Relaxed structures: PdS2 on MoTeS

In the stack, the two sheets are strained by up to about 3% to share a cell.

The stack (Mo15Pd10S35Te15), relaxed in r2SCAN+rVV10:
75
Lattice="12.1151 0 0 -0.3383 12.1898 0 0 0 21.8453" pbc="T T F"
Te 6.993 0.266 7
Te 3.738 1.079 7.002
Te 0.488 1.895 7
Te 9.347 2.709 7.003
Te 6.094 3.525 7.002
Te 2.839 4.334 7.004
Te 11.701 5.147 7.007
Te 8.449 5.96 7.01
Te 5.196 6.774 7.011
Te 1.944 7.584 7.015
Te 10.806 8.398 7.017
Te 7.554 9.208 7.015
Te 4.298 10.02 7.015
Te 1.049 10.83 7.01
Te 9.907 11.644 7.004
Mo 0.001 0.004 8.882
Mo 8.865 0.821 8.882
Mo 5.608 1.632 8.877
Mo 2.359 2.441 8.885
Mo 11.215 3.247 8.883
Mo 7.962 4.064 8.89
Mo 4.704 4.878 8.887
Mo 1.456 5.688 8.892
Mo 10.314 6.503 8.895
Mo 7.065 7.315 8.897
Mo 3.812 8.129 8.9
Mo 0.561 8.943 8.9
Mo 9.421 9.759 8.9
Mo 6.168 10.567 8.894
Mo 2.915 11.383 8.897
S 6.996 0.278 10.325
S 3.752 1.089 10.349
S 0.497 1.889 10.341
S 6.085 3.521 10.347
S 11.696 5.13 10.336
S 9.912 11.662 10.35
S 9.349 2.707 10.362
S 2.836 4.328 10.36
S 8.445 5.95 10.359
S 5.197 6.762 10.352
S 1.944 7.577 10.366
S 10.808 8.398 10.365
S 7.552 9.208 10.369
S 4.301 10.025 10.369
S 1.039 10.844 10.357
S 2.486 0.604 13.536
S 11.886 2.328 13.538
S 7.282 3.041 13.548
S 4.568 4.756 13.523
S 9.346 7.2 13.535
S 4.722 7.926 13.534
S 2.014 9.629 13.534
S -0.053 5.499 13.556
S 9.488 10.348 13.551
S 6.785 12.065 13.572
Pd 0.304 0.168 14.181
Pd 8.761 1.387 14.196
Pd 5.086 2.604 14.18
Pd 1.422 3.828 14.181
Pd 9.867 5.048 14.184
Pd 6.202 6.262 14.181
Pd 2.533 7.48 14.186
Pd 10.984 8.701 14.192
Pd 7.303 9.912 14.2
Pd 3.643 11.142 14.182
S 2.899 2.172 14.845
S 5.6 0.461 14.874
S 10.385 2.902 14.874
S 7.682 4.614 14.856
S 3.056 5.331 14.852
S 0.349 7.056 14.881
S 7.829 7.765 14.861
S 5.117 9.484 14.862
S 0.498 10.212 14.853
S 9.902 11.92 14.853
